Relaxed crystal structures

Sr2Si3O8 (P21/c), relaxed in r2SCAN0:
{"group": "P2_1/c", "cell": {"a": 11.913, "b": 4.575, "c": 13.406, "beta": 93.2}, "sites": [["Sr", "4e", 0.0873, 0.215, 0.1039], ["Sr", "4e", 0.3586, 0.723, 0.0303], ["Si", "4e", 0.1398, 0.1732, 0.3847], ["Si", "4e", 0.2182, 0.6719, 0.2712], ["Si", "4e", 0.4734, 0.6654, 0.3153], ["O", "4e", 0.0177, 0.2521, 0.4181], ["O", "4e", 0.1299, 0.6636, 0.841], ["O", "4e", 0.1748, 0.1638, 0.7804], ["O", "4e", 0.2199, 0.7338, 0.6589], ["O", "4e", 0.2319, 0.2081, 0.4741], ["O", "4e", 0.3399, 0.7005, 0.3326], ["O", "4e", 0.4621, 0.2449, 0.5839], ["O", "4e", 0.5003, 0.6746, 0.7107]]}

Ba2Sn3O8 (P21/m), relaxed in r2SCAN0:
{"group": "P2_1/m", "cell": {"a": 8.197, "b": 4.074, "c": 14.047, "beta": 96.88}, "sites": [["Ba", "2e", 0.0207, 0.25, 0.3494], ["Ba", "2e", 0.833, 0.25, 0.8934], ["Sn", "2e", 0.2539, 0.25, 0.8668], ["Sn", "2e", 0.5102, 0.25, 0.2285], ["Sn", "2e", 0.6454, 0.25, 0.4805], ["O", "2e", 0.0617, 0.25, 0.7737], ["O", "2e", 0.1735, 0.25, 0.9895], ["O", "2e", 0.2778, 0.25, 0.2277], ["O", "2e", 0.4072, 0.25, 0.5039], ["O", "2e", 0.4722, 0.25, 0.808], ["O", "2e", 0.6662, 0.25, 0.3441], ["O", "2e", 0.6774, 0.25, 0.1332], ["O", "2e", 0.8614, 0.25, 0.5448]]}

Ba2Ge3O8 (P21/c), relaxed in r2SCAN0:
{"group": "P2_1/c", "cell": {"a": 12.768, "b": 4.716, "c": 14.493, "beta": 93.61}, "sites": [["Ba", "4e", 0.0853, 0.2257, 0.1067], ["Ba", "4e", 0.3552, 0.7422, 0.0303], ["Ge", "4e", 0.1449, 0.1811, 0.3884], ["Ge", "4e", 0.2221, 0.678, 0.2727], ["Ge", "4e", 0.4758, 0.6776, 0.3155], ["O", "4e", 0.02, 0.2517, 0.4181], ["O", "4e", 0.1345, 0.6765, 0.8485], ["O", "4e", 0.1829, 0.1778, 0.7818], ["O", "4e", 0.2163, 0.7368, 0.6595], ["O", "4e", 0.2343, 0.2288, 0.4798], ["O", "4e", 0.3429, 0.7255, 0.335], ["O", "4e", 0.4585, 0.2413, 0.5833], ["O", "4e", 0.5022, 0.684, 0.7073]]}

Sr2Ge3O8 (P21/c), relaxed in r2SCAN0:
{"group": "P2_1/c", "cell": {"a": 12.235, "b": 4.595, "c": 13.969, "beta": 93.72}, "sites": [["Sr", "4e", 0.0896, 0.2142, 0.1], ["Sr", "4e", 0.3574, 0.7205, 0.0278], ["Ge", "4e", 0.1352, 0.172, 0.384], ["Ge", "4e", 0.217, 0.674, 0.2665], ["Ge", "4e", 0.4759, 0.6654, 0.3188], ["O", "4e", 0.008, 0.2494, 0.4204], ["O", "4e", 0.118, 0.6903, 0.8403], ["O", "4e", 0.1755, 0.1914, 0.7719], ["O", "4e", 0.2239, 0.7287, 0.651], ["O", "4e", 0.2315, 0.2119, 0.477], ["O", "4e", 0.3378, 0.7202, 0.3397], ["O", "4e", 0.456, 0.2518, 0.5758], ["O", "4e", 0.5032, 0.7068, 0.7044]]}

Sr2Ge3O8 (C2/m), relaxed in r2SCAN0:
{"group": "C2/m", "cell": {"a": 11.708, "b": 5.915, "c": 4.931, "beta": 109.78}, "sites": [["Sr", "4i", 0.2776, 0, 0.8306], ["Ge", "2a", 0, 0, 0], ["Ge", "4h", 0, 0.2635, 0.5], ["O", "4i", 0.0925, 0, 0.3972], ["O", "4i", 0.3992, 0, 0.5266], ["O", "8j", 0.0898, 0.2177, 0.8821]]}
